Relaxed surfaces of LiAl5Te2Sb4 (C2)

Miller indices refer to the conventional cell with roughly a = 13.9 Å, b = 18.4 Å, c = 6.2 Å, beta = 116.3°. A slab's termination, or an adsorbate's site, needn't be the most stable one. Unless it was free, the lattice is the bulk crystal's, which may come from another functional.

A (110) slab (20 Al, 4 Li, 16 Sb and 8 Te atoms), relaxed in r2SCAN+rVV10 with the first 18 atoms held:
48
Lattice="11.5029 0 0 -3.2872 11.8667 0 0 0 24.5657" pbc="T T F"
Al 4.983 1.38 10.635
Al 3.339 7.314 10.635
Sb 2.501 2.242 11.01
Sb 0.857 8.175 11.01
Al 0.9 0.119 11.41
Al -0.743 6.052 11.41
Sb 9.954 1.085 11.973
Sb 8.311 7.019 11.973
Al 6.599 5.022 12.344
Al 4.955 10.956 12.344
Sb 5.79 0.032 12.783
Sb 4.146 5.965 12.783
Al 2.599 3.818 13.126
Al 0.955 9.752 13.126
Te 0.098 4.733 13.657
Te -1.546 10.666 13.657
Al 9.857 2.731 14.053
Al 8.213 8.664 14.053
Li 11.203 0.103 7.36
Te 8.815 1.181 7.598
Te 7.398 6.913 7.623
Sb 4.875 0.031 8.257
Sb 3.219 5.949 8.292
Al 5.718 5.313 8.689
Al 4.062 11.21 8.695
Sb -0.868 4.735 9.095
Sb -2.429 10.481 9.221
Al 1.656 4.18 9.431
Al 0.127 10.043 9.352
Al 9.23 2.597 9.849
Al 7.559 8.357 9.778
Sb 6.678 3.409 10.231
Sb 5.066 9.334 10.229
Sb 7.406 3.715 14.502
Sb 5.741 9.658 14.551
Al 5.798 1.538 14.992
Al 4.151 7.477 15.056
Te 3.318 2.523 15.28
Te 1.746 8.6 15.34
Li 0.003 6.605 15.642
Li 1.518 0.562 15.728
Al 7.019 5.869 16.112
Al 5.207 11.806 16.175
Te 10.569 1.574 16.287
Te 9.038 7.523 16.254
Li 5.155 3.504 17.183
Sb 6.276 0.511 17.308
Sb 4.849 6.326 17.322

A (101) slab (50 Al, 10 Li, 40 Sb and 20 Te atoms), relaxed in r2SCAN+rVV10:
120
Lattice="17.4748 0 0 0 18.3693 0 0 0 23.1642" pbc="T T F"
Sb 6.556 10.991 6.484
Te 15.555 16.969 6.687
Sb 15.27 4.588 6.934
Sb 10.881 10.736 6.92
Sb 6.544 16.852 6.942
Sb 11.037 4.569 7.035
Sb 2.25 10.742 7.034
Sb 15.308 10.87 7.033
Sb 2.222 16.817 6.998
Te 2.056 4.653 7.064
Te 6.748 4.746 7.237
Te 10.794 16.868 7.175
Li 13.258 18.231 7.253
Li 4.323 6.094 7.439
Al 4.516 12.045 7.623
Al 8.638 12.055 7.57
Al 0.048 18.214 7.646
Al 13.186 5.895 7.783
Al 17.365 5.869 7.766
Al 0.092 11.99 7.834
Al 13.013 11.978 7.755
Al 4.378 18.096 7.756
Al 8.627 18.128 7.83
Al 8.988 5.898 7.885
Li 6.5 9.616 8.994
Li 15.305 15.79 9.093
Sb 13.183 1.635 9.313
Al 2.065 3.26 9.323
Al 15.285 3.256 9.315
Te 8.732 7.997 9.315
Al 15.295 9.441 9.31
Al 10.932 9.537 9.32
Al 6.581 15.547 9.305
Al 2.36 15.597 9.344
Sb 4.336 1.814 9.353
Al 11.113 3.232 9.367
Al 6.556 3.265 9.386
Sb 0.013 7.915 9.421
Te 4.355 7.92 9.391
Sb 13.089 7.924 9.447
Al 2.209 9.463 9.378
Sb 8.706 13.949 9.428
Te 13.107 14.072 9.364
Al 10.825 15.518 9.427
Sb 17.432 1.712 9.45
Sb 8.8 1.817 9.478
Sb 4.438 13.958 9.462
Te 0.058 14.089 9.476
Al 4.234 6.395 11.523
Sb 6.588 10.816 11.522
Sb 15.258 10.954 11.529
Al 12.973 12.411 11.535
Sb 6.522 17.048 11.539
Li 0 0.075 11.582
Al 8.737 0.165 11.582
Al 4.354 0.287 11.587
Al 13.121 0.287 11.577
Sb 2.152 4.755 11.572
Te 6.493 4.844 11.569
Te 10.982 4.844 11.595
Sb 15.323 4.755 11.592
Al 0 6.332 11.582
Al 13.24 6.395 11.641
Li 8.737 6.494 11.582
Sb 10.887 10.816 11.642
Sb 2.216 10.954 11.635
Al 0 12.437 11.582
Al 4.501 12.411 11.63
Al 8.737 12.374 11.582
Te 2.291 16.984 11.579
Sb 10.953 17.048 11.625
Te 15.184 16.984 11.585
Sb 0.042 1.712 13.714
Sb 8.675 1.817 13.686
Sb 4.385 7.924 13.718
Sb 17.461 7.915 13.743
Sb 8.769 13.949 13.736
Sb 13.036 13.958 13.702
Te 17.417 14.089 13.688
Al 6.65 15.518 13.737
Sb 13.139 1.814 13.811
Al 6.361 3.232 13.797
Al 2.19 3.256 13.849
Al 10.918 3.265 13.778
Al 15.41 3.26 13.841
Te 13.12 7.92 13.773
Te 8.743 7.997 13.849
Al 6.543 9.537 13.845
Al 15.266 9.463 13.786
Te 4.368 14.072 13.8
Al 15.115 15.597 13.821
Sb 4.292 1.635 13.851
Al 2.18 9.441 13.854
Al 10.894 15.547 13.859
Li 2.17 15.79 14.071
Li 10.974 9.616 14.17
Al 8.487 5.898 15.279
Al 17.383 11.99 15.331
Al 8.848 18.128 15.334
Al 0.11 5.869 15.399
Al 4.288 5.895 15.381
Al 4.461 11.978 15.409
Al 13.097 18.096 15.408
Al 12.959 12.045 15.541
Al 17.427 18.214 15.518
Al 8.837 12.055 15.594
Li 13.151 6.094 15.725
Te 10.727 4.746 15.927
Li 4.217 18.231 15.911
Te 6.681 16.868 15.989
Sb 6.437 4.569 16.129
Te 15.418 4.653 16.1
Sb 15.225 10.742 16.131
Sb 2.167 10.87 16.131
Sb 2.205 4.588 16.23
Sb 6.594 10.736 16.244
Sb 15.253 16.817 16.166
Sb 10.931 16.852 16.223
Te 1.919 16.969 16.477
Sb 10.919 10.991 16.681

A (13-1) slab (30 Al, 6 Li, 24 Sb and 12 Te atoms), relaxed in r2SCAN+rVV10 with the first 24 atoms held:
72
Lattice="12.4144 0 0 -6.1959 13.0248 0 0 0 25.3503" pbc="T T F"
Sb 1.508 0.001 11.548
Al 3.185 10.727 11.482
Al 9.281 2.026 11.647
Sb 7.759 4.239 11.593
Te 1.674 4.261 11.578
Al 3.229 6.357 11.557
Te 1.578 8.513 11.589
Sb 7.738 8.68 11.594
Sb 1.543 12.858 11.59
Al 3.141 2.052 11.673
Al 9.201 6.483 11.683
Al -3.162 10.9 11.654
Sb 10.914 2.162 13.697
Li 0.008 4.366 13.685
Sb 4.699 10.799 13.702
Al -6.192 13.021 13.714
Al 6.215 4.289 13.763
Te -1.659 6.474 13.779
Sb 4.671 6.459 13.801
Li 0.011 8.568 13.826
Al 6.219 8.624 13.769
Al 0.015 12.979 13.756
Sb 4.683 2.121 13.865
Te -1.555 10.805 13.869
Te -4.435 12.951 6.833
Te 1.675 4.173 6.897
Sb 7.629 4.28 6.989
Sb 1.273 8.481 6.991
Sb 7.606 8.658 6.992
Sb 1.339 12.872 6.975
Al 8.769 2.035 7.828
Al 2.881 2.05 7.788
Al 2.71 6.416 7.792
Al -3.45 10.736 7.845
Al 2.606 10.67 7.803
Al 8.813 6.483 7.852
Li -6.095 13.015 9.185
Li 0.132 4.175 9.301
Al 6.332 4.249 9.338
Al 6.235 8.675 9.346
Sb 4.711 10.836 9.312
Al 0.11 12.909 9.341
Te 10.789 2.088 9.425
Sb 4.774 6.418 9.393
Al 0.056 8.591 9.355
Sb 4.782 2.073 9.542
Te -1.534 6.412 9.529
Sb -1.476 10.773 9.569
Sb 1.597 0.004 15.89
Al 9.416 2.032 15.878
Sb 7.81 4.217 15.88
Sb 1.575 4.375 15.875
Sb 7.855 8.617 15.874
Te 1.577 12.871 15.913
Te 1.637 8.639 15.965
Al 3.244 10.714 15.951
Al 3.084 2.241 16.06
Al -3.042 6.396 16.094
Al 3.167 6.474 16.107
Al -3.102 10.85 16.163
Al -0.479 4.274 17.494
Al 5.783 4.416 17.545
Al 5.825 8.676 17.538
Al 5.754 12.992 17.509
Li -0.296 8.705 17.934
Li -0.31 12.966 17.939
Sb 10.62 2.082 18.252
Te 4.538 2.27 18.265
Sb -1.709 6.386 18.309
Sb 4.496 10.822 18.292
Te -1.845 10.852 18.339
Sb 4.561 6.551 18.405

A (230) slab (50 Al, 10 Li, 40 Sb and 20 Te atoms), relaxed in r2SCAN+rVV10 with the first 24 atoms held:
120
Lattice="6.1568 0 0 -0.0457 52.3142 0 0 0 23.1961" pbc="T T F"
Al 3.182 6.849 11.513
Sb 1.563 8.996 11.535
Sb 1.525 17.7 11.499
Al 3.048 19.854 11.537
Li 3.04 28.544 11.508
Te 1.513 39.604 11.505
Al 3.11 50.53 11.532
Sb 1.5 0.308 11.601
Al 3.063 2.464 11.586
Al 3.056 11.189 11.593
Sb 1.541 13.378 11.61
Sb 1.462 22.031 11.578
Sb 1.484 30.714 11.563
Al 2.914 32.907 11.611
Te 1.419 35.2 11.65
Li 3.033 37.402 11.649
Al 3.01 41.791 11.63
Sb 1.414 43.945 11.621
Al 3.025 46.052 11.579
Te 1.561 48.302 11.626
Sb 1.596 4.678 11.652
Al 3.07 15.585 11.678
Al 2.955 24.206 11.697
Te 1.482 26.359 11.669
Te 1.506 18.063 6.724
Sb 1.18 9.091 6.868
Sb 1.373 0.266 6.96
Sb 1.15 22.29 7.031
Te 1.683 26.603 7.013
Sb 1.259 30.925 6.979
Sb 1.408 39.6 6.954
Sb 1.334 43.959 6.958
Sb 1.343 48.252 6.975
Sb 1.358 35.295 7.062
Te 1.344 4.511 7.17
Li 2.743 6.912 7.349
Te 1.313 13.446 7.28
Li 2.759 15.787 7.532
Al 2.534 20.098 7.736
Al 2.641 41.812 7.73
Al 2.618 50.431 7.744
Al 2.636 2.392 7.827
Al 2.416 11.113 7.778
Al 2.678 28.888 7.835
Al 2.582 33.061 7.757
Al 2.644 37.459 7.844
Al 2.63 46.106 7.771
Al 2.537 24.303 7.882
Li 0.132 17.715 9.06
Al 0.048 9.002 9.221
Al 0.082 0.349 9.329
Sb 4.611 6.871 9.309
Li 0.112 26.524 9.31
Te 4.72 28.729 9.334
Al 0.115 39.698 9.293
Al 0.051 43.93 9.323
Al 0.073 48.278 9.323
Sb 4.559 11.161 9.419
Sb 4.575 19.854 9.371
Al 6.02 22.05 9.385
Al 0.016 30.97 9.398
Al 0.02 35.187 9.361
Sb 4.615 41.783 9.431
Sb 4.674 50.45 9.382
Sb 4.684 2.526 9.458
Al 0.029 4.777 9.458
Al 6.039 13.373 9.459
Te 4.612 15.577 9.532
Te 4.561 24.379 9.538
Sb 4.545 33.095 9.461
Te 4.718 37.455 9.473
Sb 4.658 46.108 9.465
Sb 4.675 28.574 13.642
Al 0.088 9.012 13.727
Al 0.063 17.731 13.665
Sb 4.685 19.911 13.705
Sb 4.558 32.902 13.727
Sb 4.585 41.52 13.707
Te 4.6 50.447 13.684
Sb 4.553 2.46 13.79
Al 0.015 4.591 13.802
Te 4.673 6.843 13.824
Sb 4.656 11.18 13.764
Sb 4.717 15.533 13.812
Sb 4.635 24.251 13.787
Al 0.02 30.745 13.812
Te 4.662 37.309 13.776
Al 5.985 43.751 13.845
Te 4.5 46.054 13.797
Al 0.035 0.306 13.911
Al 0.097 13.336 13.852
Al 0.048 22.1 13.854
Al 0.038 26.447 13.959
Al 6.04 35.088 13.972
Li 0.182 39.446 14.038
Li 0.054 48.288 14.072
Al 2.718 28.6 15.347
Al 2.441 2.254 15.436
Al 2.639 11.336 15.417
Al 2.684 15.479 15.413
Al 2.688 20.052 15.354
Al 2.541 32.902 15.416
Al 2.577 41.534 15.411
Al 2.62 24.276 15.483
Al 2.659 37.347 15.482
Al 2.401 45.85 15.49
Li 2.781 50.39 15.716
Li 2.777 6.851 15.754
Te 1.458 17.768 16.043
Te 1.344 4.586 16.051
Te 1.345 9.18 16.058
Sb 1.313 22.077 16.241
Sb 1.325 30.711 16.164
Sb 1.352 35.122 16.164
Sb 1.154 43.675 16.158
Sb 1.177 0.206 16.251
Sb 1.315 13.434 16.29
Sb 1.406 26.45 16.259
Te 1.546 48.031 16.296
Sb 1.545 39.428 16.474
